Relaxed structures: amorphous SiO2/HfO2 with an oxide layer of 75% Te and 25% Nb

Each slab has the added oxide between SiO2 below and HfO2 above. Learned potentials melted, quenched and relaxed it. DFT then relaxed only its middle, for up to 12 steps.

A slab (Hf24Nb2O113Si24Te6), relaxed in r2SCAN:
169
Lattice="10.5 0 0 0 10.5 0 0 0 30" pbc="T T F"
O 1.109 0.936 5.241
O 3.78 10.468 5.162
O 6.567 9.819 5.421
O 9.047 0.356 5.452
O 8.426 7.992 5.579
Si 2.573 0.771 5.922
Si 8.095 9.594 5.953
Si 10.237 1.318 6.076
O 10.096 2.97 6.086
O 6.473 6.124 6.078
Si 5.128 10.182 6.086
O 3.135 2.263 6.26
O 8.878 5.301 6.325
Si 7.968 6.648 6.435
O 5.051 3.951 6.606
O 5.435 1.147 6.768
Si 9.962 4.317 7.048
O 4.681 8.892 6.971
Si 4.541 2.48 7.056
Si 5.628 5.337 7.229
O 0.673 5.413 7.328
O 2.347 10.496 7.357
O 10.433 0.871 7.631
O 8.275 9.634 7.566
O 2.32 7.533 7.746
O 4.578 6.407 7.836
O 7.896 7.128 8.004
Si 3.906 7.888 7.985
Si 0.96 6.769 8.222
O 10.276 7.886 8.209
O 6.603 4.826 8.427
Si 1.273 0.52 8.462
O 9.624 3.639 8.495
Si 8.754 8.41 8.518
O 4.354 2.448 8.663
O 1.746 1.921 9.104
O 4.451 8.608 9.308
O 1.422 9.854 9.614
Si 3.094 2.619 9.658
O 1.132 6.272 9.751
O 2.664 4.148 9.977
Si 9.181 3.844 10.061
Si 6.526 5.254 10.053
O 8.67 8.631 10.103
O 8.136 5.084 10.373
O 5.721 6.665 10.52
O 8.486 2.467 10.603
Si 1.451 4.988 10.684
O 0.072 4.126 10.849
Si 4.722 7.991 10.767
O 3.641 1.882 10.967
O 5.783 4.144 11.015
Si 1.956 9.15 11.023
O 3.099 7.922 11.174
O 9.434 0.141 11.483
Si 9.469 9.031 11.466
O 0.531 8.563 11.603
O 5.496 9.115 11.658
Si 8.516 1.418 11.846
O 2.615 10.255 11.96
O 1.941 5.409 12.149
O 7.01 0.842 12.203
Si 3.05 1.328 12.383
O 1.447 1.702 12.676
O 8.673 8.391 12.732
Si 5.814 10.322 12.701
Nb 4.977 3.908 12.761
O 4.512 0.716 13.134
O 9.29 2.19 13.051
O 3.45 2.931 13.194
O 4.727 5.473 13.437
O 10.042 6.343 13.556
Si 0.309 2.243 13.678
Hf 1.248 5.599 13.973
Si 9.291 7.672 14.063
O 6.339 9.548 14.062
O 0.674 3.705 14.242
O 5.949 3.046 14.279
O 2.166 7.325 14.712
O 10.312 8.74 14.765
Te 1.722 9.133 14.795
O 0.285 1.198 14.925
O 8.192 7.236 15.202
Te 4.747 2.196 15.495
Te 7.08 5.678 15.776
O 4.044 9.375 15.782
Te 5.859 9.426 15.898
O 5.995 0.886 16.124
O 0.739 5.609 16.1
O 5.947 6.811 16.631
O 1.466 9.798 16.568
Hf 0.113 0.913 16.825
O 5.01 3.447 16.865
O 2.387 3.224 17.078
O 10.067 2.937 17.179
O 8.001 4.876 17.239
Nb 0.9 4.332 17.308
O 9.023 10.476 17.383
O 1.43 0.999 18.477
O 6.968 2.176 18.522
Hf 3.76 3.573 18.561
O 2.394 5.337 18.623
Te 3.056 10.39 18.633
Hf 8.432 3.392 18.775
O 10.371 4.89 18.918
O 2.421 8.436 18.875
O 4.989 8.494 18.945
O 4.267 1.651 19.047
O 4.951 5.196 19.015
Te 9.116 6.907 19.067
O 10.327 8.683 19.071
Hf 3.767 6.902 19.311
Hf 8.981 10.24 19.341
O 9.607 1.719 19.407
O 7.928 8.27 19.736
O 7.941 5.574 19.806
O 2.179 3.243 20.041
O 7.273 0.073 20.275
Hf 6.022 1.723 20.299
Hf 0.84 1.717 20.489
Hf 1.187 5.002 20.498
Hf 1.187 8.589 20.521
Hf 6.084 8.869 20.524
O 2.33 10.409 20.453
O 7.41 3.317 20.622
Hf 6.199 4.977 20.617
O 2.35 6.797 20.804
O 10.214 6.799 20.759
O 4.892 3.421 20.967
O 5.155 6.903 20.975
O 10.311 10.333 21.002
O 4.96 10.431 21.048
O 10.404 3.46 21.096
O 0.913 1.641 22.645
O 0.916 5.137 22.643
O 0.915 8.638 22.645
O 6.169 8.638 22.649
O 6.166 1.641 22.651
O 6.165 5.143 22.651
O 3.641 1.644 22.847
O 8.886 1.642 22.839
O 3.639 5.145 22.846
O 8.889 5.145 22.838
O 3.638 8.646 22.847
O 8.89 8.642 22.839
Hf 4.755 3.396 23.136
Hf 10.003 3.393 23.125
Hf 4.753 6.896 23.137
Hf 10.005 6.893 23.126
Hf 4.754 10.394 23.138
Hf 10.004 10.394 23.127
Hf 2.167 1.643 24.231
Hf 7.42 1.641 24.233
Hf 2.167 5.141 24.232
Hf 7.422 5.143 24.233
Hf 2.165 8.642 24.233
Hf 7.423 8.64 24.233
O 0.873 3.393 24.599
O 6.127 3.396 24.608
O 0.873 6.893 24.6
O 6.127 6.898 24.607
O 0.874 10.393 24.6
O 6.128 10.392 24.608
O 3.315 3.393 24.659
O 8.568 3.393 24.651
O 3.313 6.893 24.66
O 8.57 6.891 24.656
O 3.314 10.394 24.662
O 8.57 10.392 24.654

A slab (Hf24Nb2O113Si24Te6), relaxed in r2SCAN:
169
Lattice="10.5 0 0 0 10.5 0 0 0 30" pbc="T T F"
O 0.8 4.905 5.27
O 2.121 7.28 5.254
O 0.813 2.128 5.615
O 10.127 7.461 5.625
O 3.674 9.359 5.559
O 4.831 1.484 5.664
O 3.021 3.514 5.731
Si 0.868 6.426 5.838
O 6.137 9.443 5.894
Si 1.425 3.586 6.018
O 0.05 10.174 6.028
Si 4.831 10.38 6.138
Si 3.241 7.932 6.226
Si 4.372 2.923 6.419
O 5.405 4.219 6.404
O 4.287 6.705 6.41
O 6.742 6.724 6.647
Si 9.913 8.779 6.579
Si 0.687 0.964 6.765
O 8.355 8.876 6.809
Si 6.857 8.357 6.891
Si 5.452 5.758 7.017
O 2.126 0.716 7.508
O 1.055 6.288 7.456
O 1.073 3.748 7.594
O 2.691 8.242 7.743
O 4.603 10.493 7.73
O 10.264 1.556 7.989
O 4.023 2.496 7.962
O 0.096 8.623 8.041
Si 1.317 7.613 8.346
Si 3.498 0.993 8.36
O 6.269 8.581 8.376
O 5.309 5.519 8.624
Si 0.381 2.865 8.748
O 9.682 3.642 9.464
O 3.391 0.825 9.943
O 1.386 2.436 9.921
O 1.538 7.521 9.913
Si 5.69 8.292 9.903
Si 6.147 5.54 10.033
O 7.536 4.731 10.105
O 4.145 7.944 10.249
Te 8.075 10.15 10.284
O 6.605 7.05 10.36
O 7.568 1.407 10.635
O 6.295 9.579 10.723
Si 8.951 4.277 10.754
Si 2.543 1.861 10.887
O 5.028 5.095 11.059
Si 2.712 7.635 11.057
O 3.414 3.103 11.347
O 9.927 5.427 11.381
O 9.081 9.829 11.775
O 2.413 6.298 11.925
O 2.485 8.978 11.939
O 5.993 2.97 11.982
O 8.641 3.25 11.983
Si 4.659 3.854 12.016
O 1.903 1.077 12.131
Si 7.383 2.211 12.088
Te 0.66 5.59 12.898
O 0.186 7.366 13.035
O 4.992 7.125 13.343
O 7.57 8.071 13.277
O 7.396 1.256 13.368
O 4.254 4.502 13.413
O 5.425 9.705 13.432
Te 2.461 10.219 13.384
Hf 9.412 8.755 13.557
O 4.374 1.604 13.746
O 0.642 10.007 13.785
Si 6.072 8.271 13.863
Si 4.26 5.917 14.174
O 9.604 5.37 14.399
Te 5.771 0.838 14.607
O 2.683 6.084 14.725
Te 10.247 1.541 15.248
O 1.37 2.461 15.168
O 3.426 8.374 15.368
O 5.24 5.789 15.455
O 6.245 8.359 15.486
O 9.249 8.906 15.51
O 6.312 2.8 15.608
Si 2.453 7.22 15.916
O 9.217 2.979 16.023
O 0.944 7.689 16.121
Nb 9.393 4.89 16.186
O 3.846 3.719 16.356
O 4.175 10.488 16.363
Nb 5.655 4.211 16.497
O 0.363 0.484 16.633
O 0.729 4.825 16.564
Si 10.018 8.204 16.759
Hf 4.888 8.356 16.834
O 7.53 5.012 16.895
Hf 2.018 3.307 17.009
O 9.235 6.804 17.13
O 3.249 6.881 17.304
Si 3.769 0.225 17.894
O 2.912 1.608 18.138
O 5.721 6.855 18.055
O 10.194 9.034 18.14
O 0.443 2.586 18.172
O 5.153 9.879 18.439
O 5.475 4.29 18.464
O 2.583 9.701 18.48
Hf 0.82 0.57 18.665
O 2.626 4.369 18.711
O 9.318 4.64 18.764
Hf 7.712 6.186 18.773
Hf 4.065 5.971 19.07
Te 0.494 5.905 19.172
O 7.541 8.167 19.312
O 9.508 0.72 19.426
Hf 9.72 2.86 19.908
O 2.135 6.868 19.868
O 9.661 7.019 19.949
O 7.761 2.611 20.091
Hf 9.249 9.19 20.074
O 4.47 7.621 20.202
Hf 5.907 9.104 20.241
O 4.453 2.253 20.325
Hf 2.727 3.128 20.348
Hf 6.041 3.478 20.29
O 1.116 1.907 20.422
Hf 2.651 8.754 20.355
O 7.187 5.296 20.464
O 0.797 9.673 20.543
O 0.669 4.641 20.628
O 4.189 4.834 20.756
O 4.153 10.068 20.811
O 7.587 10.115 20.82
O 2.448 3.657 22.37
O 5.945 3.659 22.372
O 9.447 3.654 22.374
O 2.447 8.905 22.386
O 5.946 8.907 22.386
O 9.446 8.903 22.385
O 2.448 0.931 22.573
O 5.95 0.932 22.576
O 9.448 0.926 22.578
O 2.447 6.184 22.571
O 5.952 6.184 22.576
O 9.449 6.181 22.572
Hf 0.698 5.069 22.856
Hf 4.198 5.071 22.856
Hf 7.7 5.069 22.859
Hf 0.699 10.317 22.869
Hf 4.198 10.319 22.869
Hf 7.697 10.317 22.872
Hf 2.449 2.408 23.955
Hf 5.948 2.407 23.957
Hf 9.449 2.403 23.958
Hf 9.45 7.65 23.965
Hf 2.448 7.65 23.965
Hf 5.95 7.652 23.967
O 0.701 3.698 24.327
O 4.194 3.7 24.327
O 7.694 3.696 24.329
O 0.698 8.945 24.341
O 4.197 8.945 24.341
O 7.693 8.944 24.343
O 0.699 1.259 24.388
O 4.199 1.26 24.386
O 7.698 1.258 24.391
O 0.697 6.503 24.387
O 4.198 6.504 24.385
O 7.703 6.503 24.39

A slab (Hf24Nb2O113Si24Te6), relaxed in r2SCAN:
169
Lattice="10.5 0 0 0 10.5 0 0 0 30" pbc="T T F"
O 8.537 1.519 5.231
O 7.318 6.586 5.333
O 7.627 9.33 5.267
O 8.149 4.062 5.505
O 9.685 7.836 5.463
O 0.241 3.421 5.573
O 1.026 5.926 5.737
Si 9.214 2.897 5.89
O 5.529 4.662 5.878
Si 8.112 7.9 5.897
Si 7.677 0.293 5.961
O 2.837 4.144 6.125
Si 7.079 5.138 6.067
Si 0.442 7.311 6.315
O 6.146 0.677 6.395
Si 1.261 4.443 6.375
O 1.574 8.473 6.581
Si 4.309 4.074 6.803
O 4.557 2.524 7.115
O 8.451 0.153 7.379
O 9.367 2.627 7.488
O 7.882 7.853 7.518
Si 5.653 1.527 7.714
O 7.405 5.312 7.659
O 10.353 6.924 7.766
O 3.285 7.091 7.879
O 0.984 4.418 7.994
Si 2.449 8.462 7.965
Si 8.473 1.536 8.248
O 4.376 4.827 8.238
O 7.002 2.208 8.317
O 3.362 9.729 8.313
Si 7.291 6.694 8.507
O 5.745 7.101 8.655
Si 4.351 6.326 8.814
O 5.316 0.637 8.973
Si 0.303 7.238 9.326
O 1.48 8.334 9.251
Si 0.933 4.302 9.589
Si 4.113 10.327 9.602
O 8.967 1.345 9.786
O 7.896 6.318 9.927
O 2.307 3.514 9.951
O 0.802 5.862 10.052
O 3.166 0.927 10.308
O 10.235 3.522 10.348
O 9.733 7.998 10.281
O 3.869 6.359 10.377
O 4.733 9.147 10.494
Si 2.941 2.396 10.924
Si 9.258 2.395 10.992
Si 8.456 7.35 11.037
O 7.328 8.456 11.325
O 4.253 3.03 11.619
O 7.936 3.114 11.617
Si 5.802 8.902 11.73
Si 3.833 6.758 11.948
O 1.905 2.179 12.108
O 9.022 6.404 12.218
O 9.933 1.609 12.263
O 2.526 7.734 12.335
O 5.163 7.546 12.419
O 5.787 10.238 12.554
O 3.699 5.383 12.804
Si 0.849 1.421 13.008
Si 4.344 3.9 12.986
Si 7.35 3.219 13.138
O 1.201 10.317 13.132
O 5.93 4.013 13.264
O 7.273 1.773 13.801
Te 1.655 8.585 13.822
O 8.397 4.192 13.986
Te 9.296 5.849 14.035
O 3.544 3.173 14.213
O 0.997 2.223 14.429
Te 5.973 0.448 14.523
O 7.93 6.955 14.496
O 7.372 9.699 14.672
O 3.063 9.137 14.816
Si 2.281 2.919 15.216
Hf 6.926 8.093 15.885
O 1.955 4.302 15.981
O 5.141 6.855 16.128
O 5.336 9.342 16.12
O 6.316 1.36 16.239
O 2.611 1.824 16.371
O 2.12 7.099 16.388
O 10.006 5.812 16.472
O 9.342 3.135 16.598
Hf 3.794 8.273 16.736
Te 5.741 4.96 16.769
Te 9.734 1.377 16.95
O 7.341 6.004 16.951
Nb 1.239 5.618 17.239
O 8.17 8.657 17.218
O 6.97 3.624 17.631
Hf 8.823 4.745 17.918
O 3.172 10.06 17.857
Hf 6.445 1.601 18.109
O 8.393 1.067 18.178
Nb 2.632 1.351 18.229
O 0.609 1.665 18.312
O 0.347 4.247 18.39
O 4.875 5.292 18.398
O 4.358 2.156 18.507
O 4.311 7.857 18.7
O 0.115 9.373 18.719
O 1.94 6.153 18.943
Hf 8.916 8.361 18.972
O 9.721 6.508 19.069
O 5.791 10.436 19.19
O 8.88 3.399 19.636
O 7.239 5.411 19.635
O 2.403 2.951 19.779
Hf 5.479 6.562 19.924
O 7.038 7.899 19.851
Hf 3.604 9.368 19.906
O 2.238 0.408 19.965
O 6.373 2.717 20.037
Hf 0.431 3.103 20.198
O 8.553 9.974 20.286
Hf 4.3 2.932 20.48
Hf 0.779 6.647 20.509
O 2.067 8.376 20.582
Hf 0.438 10.005 20.551
Hf 6.706 9.689 20.726
Te 7.519 3.988 20.833
O 10.343 1.384 21.107
O 4.875 4.846 21.081
O 10.086 8.175 21.144
O 4.933 8.363 21.127
O 4.598 1.163 21.212
O 0.073 4.822 21.157
O 0.995 3.019 22.798
O 6.243 3.024 22.777
O 0.994 6.524 22.801
O 6.241 6.528 22.78
O 0.995 10.026 22.799
O 6.24 10.034 22.776
O 3.714 3.026 22.981
O 8.968 3.021 22.985
O 3.711 6.527 22.977
O 8.968 6.524 22.988
O 3.711 10.027 22.979
O 8.967 10.023 22.983
Hf 4.831 1.277 23.26
Hf 10.086 1.272 23.28
Hf 4.829 4.777 23.261
Hf 10.083 4.772 23.282
Hf 4.828 8.279 23.258
Hf 10.084 8.275 23.282
Hf 2.25 3.023 24.38
Hf 7.491 3.022 24.366
Hf 2.25 6.525 24.38
Hf 7.491 6.525 24.367
Hf 2.25 10.025 24.381
Hf 7.491 10.026 24.364
O 6.198 1.281 24.736
O 6.198 4.779 24.734
O 6.198 8.284 24.73
O 0.955 1.276 24.757
O 3.399 1.274 24.797
O 8.641 1.271 24.799
O 0.953 4.774 24.757
O 3.397 4.776 24.795
O 8.637 4.772 24.798
O 0.954 8.276 24.757
O 3.398 8.275 24.796
O 8.638 8.275 24.8

A slab (Hf24Nb2O113Si24Te6), relaxed in r2SCAN:
169
Lattice="10.5 0 0 0 10.5 0 0 0 30" pbc="T T F"
O 0.289 7.352 5.3
O 8.168 8.371 5.299
O 5.524 9.154 5.43
O 7.539 0.433 5.459
O 8.546 5.795 5.508
O 2.95 8.216 5.505
O 7.878 3.098 5.834
Si 9.219 7.242 5.833
Si 7.068 9.426 5.9
O 3.415 0.221 6.161
O 9.895 1.526 6.227
O 10.325 4.081 6.205
Si 1.636 7.568 6.227
Si 4.06 9.236 6.16
Si 8.265 1.59 6.336
Si 8.732 4.411 6.327
O 1.94 2.366 6.354
Si 0.412 2.685 6.77
O 2.099 6.208 6.999
Si 2.875 1.327 7.205
O 1.203 8.597 7.416
O 9.375 7.399 7.451
O 7.112 9.356 7.532
O 4.313 8.902 7.711
O 7.849 1.303 7.914
O 4.19 2.051 7.85
O 8.316 4.594 7.871
Si 10.303 8.498 8.214
O 9.588 9.929 8.164
O 1.874 0.763 8.395
O 0.317 2.795 8.399
O 5.764 4.244 8.4
O 3.12 4.274 8.425
Si 2.657 5.803 8.474
Si 8.041 10.284 8.5
Si 4.426 3.384 8.753
O 3.954 6.67 8.93
Si 7.227 4.516 9.039
Si 4.448 8.177 9.117
Si 1.05 1.777 9.434
O 1.415 5.896 9.498
O 5.954 8.092 9.652
O 7.459 5.929 9.797
O 0.097 8.147 9.759
O 7.645 10.003 10.05
O 7.466 3.371 10.165
O 3.598 8.988 10.231
O 4.588 2.959 10.297
O 2.097 2.512 10.437
O 10.458 1.189 10.491
Si 0.649 6.842 10.553
Si 6.775 8.842 10.813
O 9.821 6.141 11.141
Si 8.207 6.235 11.2
Si 3.466 2.306 11.266
O 3.743 0.753 11.536
O 7.708 7.751 11.598
Si 4.054 9.692 11.618
O 1.732 7.157 11.693
Si 7.543 3.462 11.785
O 5.664 9.462 11.832
Si 10.019 1.497 12.039
O 8.741 2.467 12.176
O 7.77 5.025 12.188
O 9.61 0.018 12.633
O 6.228 2.981 12.586
O 3.577 3.065 12.692
O 3.189 9.057 12.829
O 0.691 2.192 12.918
Si 2.128 7.832 13.114
Si 4.96 3.47 13.47
O 4.922 5.09 13.534
O 0.671 8.407 13.609
O 2.913 6.79 14.06
Te 9.911 9.642 14.298
Te 0.685 3.5 14.407
O 9.69 5.432 14.413
Te 5.056 6.764 14.368
O 6.957 6.301 14.813
O 5.013 2.827 14.938
O 0.566 0.331 15.015
O 6.353 0.31 14.974
O 9.729 2.726 15.355
O 1.713 2.553 15.662
Te 8.672 6.281 15.668
O 2.303 8.673 15.791
Te 6.295 1.769 16.007
Te 3.256 10.42 16.034
O 4.529 6.435 16.144
O 9.124 0.514 16.824
Nb 0.117 1.593 16.796
O 8.383 4.894 16.863
O 1.607 5.871 16.867
Nb 2.835 7.199 16.879
O 4.775 1.25 17.081
O 4.359 9.272 17.071
O 1.774 0.392 17.206
O 0.285 3.161 18.096
O 2.441 8.262 18.442
O 6.95 0.945 18.638
O 3.467 6.084 18.618
O 6.922 8.938 18.597
O 3.361 3.561 18.688
O 6.65 3.633 18.688
O 10.261 8.813 18.69
O 10.403 0.837 18.838
Hf 1.581 4.762 18.798
O 6.668 6.158 18.776
Hf 5.262 10.222 18.773
Hf 8.325 4.942 18.905
O 10.225 5.826 18.854
Hf 8.595 10.08 18.981
O 3.326 0.441 19.148
Hf 5.026 4.753 19.177
Hf 1.478 9.996 19.193
O 4.886 8.613 20.068
Hf 3.32 2.164 20.237
Hf 6.836 2.231 20.217
O 8.686 3.383 20.173
Hf 3.215 7.429 20.243
Hf 10.255 7.408 20.207
Hf 6.746 7.58 20.194
Hf 10.377 2.266 20.26
O 1.525 3.401 20.391
O 1.61 6.039 20.546
O 8.536 8.626 20.476
O 5.237 0.86 20.618
O 5.032 3.355 20.61
O 8.559 0.851 20.663
O 4.978 6.112 20.726
O 8.456 6.129 20.657
O 1.509 8.611 20.683
O 1.5 0.888 20.759
O 3.287 7.254 22.346
O 6.794 7.251 22.348
O 10.296 7.251 22.348
O 3.295 2.006 22.352
O 6.791 2.002 22.35
O 10.294 2 22.35
O 3.293 4.727 22.541
O 6.794 4.726 22.542
O 10.294 4.723 22.537
O 3.294 9.979 22.543
O 6.794 9.976 22.54
O 10.294 9.975 22.539
Hf 1.545 0.595 22.833
Hf 5.045 0.596 22.834
Hf 8.544 0.593 22.832
Hf 1.543 5.845 22.83
Hf 5.043 5.843 22.829
Hf 8.546 5.842 22.83
Hf 3.293 3.26 23.934
Hf 6.793 3.258 23.933
Hf 10.294 3.259 23.932
Hf 3.292 8.508 23.93
Hf 6.793 8.508 23.93
Hf 10.294 8.507 23.931
O 1.544 1.968 24.305
O 5.045 1.968 24.307
O 8.543 1.967 24.302
O 1.543 7.216 24.304
O 5.04 7.218 24.297
O 8.546 7.217 24.3
O 1.541 4.409 24.359
O 5.043 4.41 24.359
O 8.545 4.409 24.36
O 1.542 9.659 24.36
O 5.044 9.658 24.36
O 8.543 9.658 24.359

A slab (Hf24Nb2O113Si24Te6), relaxed in r2SCAN:
169
Lattice="10.5 0 0 0 10.5 0 0 0 30" pbc="T T F"
O 8.62 4.161 5.191
O 0.747 5.16 5.348
O 5.714 4.137 5.383
O 2.702 7.331 5.476
O 5.277 7.773 5.662
O 3.892 2.138 5.81
O 7.341 6.293 5.8
Si 7.195 4.681 5.861
Si 10.064 4.243 6.01
O 3.81 9.864 5.988
O 3.202 4.806 6.099
Si 2.022 5.938 6.065
Si 4.367 3.67 6.233
Si 3.845 8.242 6.23
O 0.061 2.708 6.359
O 7.486 8.92 6.448
Si 6.628 7.547 6.516
O 9.301 0.423 6.629
Si 3.911 0.792 6.768
Si 8.727 9.537 7.28
O 7.202 4.192 7.399
O 1.394 6.51 7.448
O 9.757 8.275 7.362
Si 9.943 1.676 7.483
O 9.688 4.899 7.461
O 2.667 0.768 7.779
O 5.21 1.019 7.764
O 4.679 3.568 7.822
O 3.847 7.892 7.834
O 6.277 7.185 8.083
Si 0.535 7.675 8.168
Si 8.517 4.153 8.318
O 8.979 2.593 8.435
O 1.433 8.998 8.412
O 0.371 0.977 8.615
O 8.257 10.079 8.73
Si 1.675 0.043 8.816
Si 5.148 2.332 8.751
Si 4.896 7.31 8.941
O 6.524 2.616 9.548
O 8.113 4.966 9.613
O 4.402 5.912 9.616
O 0.051 7.087 9.614
O 4.041 2.192 9.919
O 5.008 8.359 10.174
O 2.259 0.038 10.312
Si 8.358 10.034 10.353
O 1.976 5.672 10.625
O 7.847 8.555 10.755
Si 0.51 6.251 10.932
O 7.473 0.723 11.037
Si 3.538 5.627 10.978
O 9.831 10.284 11.004
Si 6.948 2.243 11.073
Si 8.44 4.861 11.178
O 10.045 4.976 11.255
Si 4.137 2.606 11.484
O 8.005 3.352 11.641
O 3.845 4.186 11.638
Si 4.697 8.218 11.77
Si 2.677 0.078 11.873
O 7.632 6.095 11.854
O 5.642 2.316 12.021
O 3.892 6.83 12.012
Si 7.588 7.716 12.114
O 3.132 1.6 12.234
O 3.832 9.503 12.226
O 0.45 7.135 12.269
Te 10.371 0.986 12.474
O 6.086 8.124 12.61
O 1.345 10.274 12.758
O 8.707 8.119 13.184
Si 10.041 7.266 13.632
O 9.292 0.559 13.836
O 9.458 5.864 14.211
O 1.737 1.886 14.737
O 0.456 8.014 14.712
O 4.265 4.113 15.479
O 2.272 6.181 15.534
Te 7.446 1.612 15.807
O 7.407 3.927 15.817
O 2.381 9.707 15.814
Hf 8.463 5.68 15.932
O 8.11 7.707 15.939
O 7.055 10.216 16.103
Te 1.504 0.867 16.204
Te 2.603 4.481 16.274
Nb 1.642 7.949 16.263
Te 6.429 8.438 16.3
O 9.052 1.576 16.792
Hf 5.718 4.239 16.963
O 9.935 5.546 17.105
O 6.183 2.064 17.191
O 6.569 6.042 17.154
O 2.967 1.606 17.294
O 0.299 8.011 17.458
O 2.959 7.638 17.634
O 3.64 4.937 17.803
O 6.415 8.5 18.163
Te 9.607 1.71 18.817
O 8.188 2.925 18.891
O 5.958 3.926 18.894
Hf 10.148 6.572 18.87
O 1.755 10.373 19.005
O 4.876 0.242 19.114
O 1.284 5.253 19.055
O 8.212 0.469 19.243
Nb 3.085 1.241 19.211
O 8.384 5.519 19.181
Hf 2.948 6.59 19.29
Hf 6.83 6.811 19.312
Hf 6.319 1.829 19.452
O 4.92 6.208 19.616
O 8.782 7.969 19.581
O 1.878 2.553 19.7
O 1.088 7.567 19.991
O 4.396 2.487 20.074
O 3.398 8.222 20.522
O 9.984 2.82 20.579
Hf 1.196 4.129 20.709
Hf 8.34 4.154 20.673
Hf 5.037 4.377 20.667
Hf 1.521 9.343 20.689
Hf 4.932 9.473 20.716
Hf 8.275 9.503 20.698
O 6.532 8.265 20.764
O 6.719 2.963 21.077
O 3.063 5.117 21.075
O 10.169 10.245 21.102
O 3.141 0.222 21.168
O 6.59 0.292 21.156
O 10.097 5.373 21.162
O 6.753 5.527 21.181
O 1.393 4.245 22.819
O 8.4 4.245 22.819
O 4.892 4.25 22.817
O 1.397 9.494 22.827
O 4.896 9.498 22.824
O 8.405 9.493 22.828
O 1.392 1.522 23.022
O 4.894 1.524 23.016
O 8.397 1.52 23.021
O 1.395 6.772 23.02
O 4.896 6.777 23.012
O 8.397 6.773 23.016
Hf 3.143 0.41 23.309
Hf 6.644 0.411 23.308
Hf 10.146 0.408 23.313
Hf 3.146 5.662 23.3
Hf 6.645 5.663 23.3
Hf 10.146 5.66 23.305
Hf 1.393 2.999 24.407
Hf 4.893 3 24.401
Hf 8.395 2.997 24.405
Hf 1.396 8.245 24.411
Hf 4.898 8.246 24.406
Hf 8.399 8.244 24.41
O 3.144 1.854 24.831
O 6.642 1.853 24.829
O 10.143 1.852 24.835
O 3.143 4.295 24.775
O 6.642 4.293 24.771
O 10.144 4.293 24.78
O 3.15 7.099 24.828
O 6.646 7.1 24.827
O 10.145 7.098 24.832
O 3.145 9.542 24.783
O 6.647 9.542 24.78
O 10.149 9.54 24.789
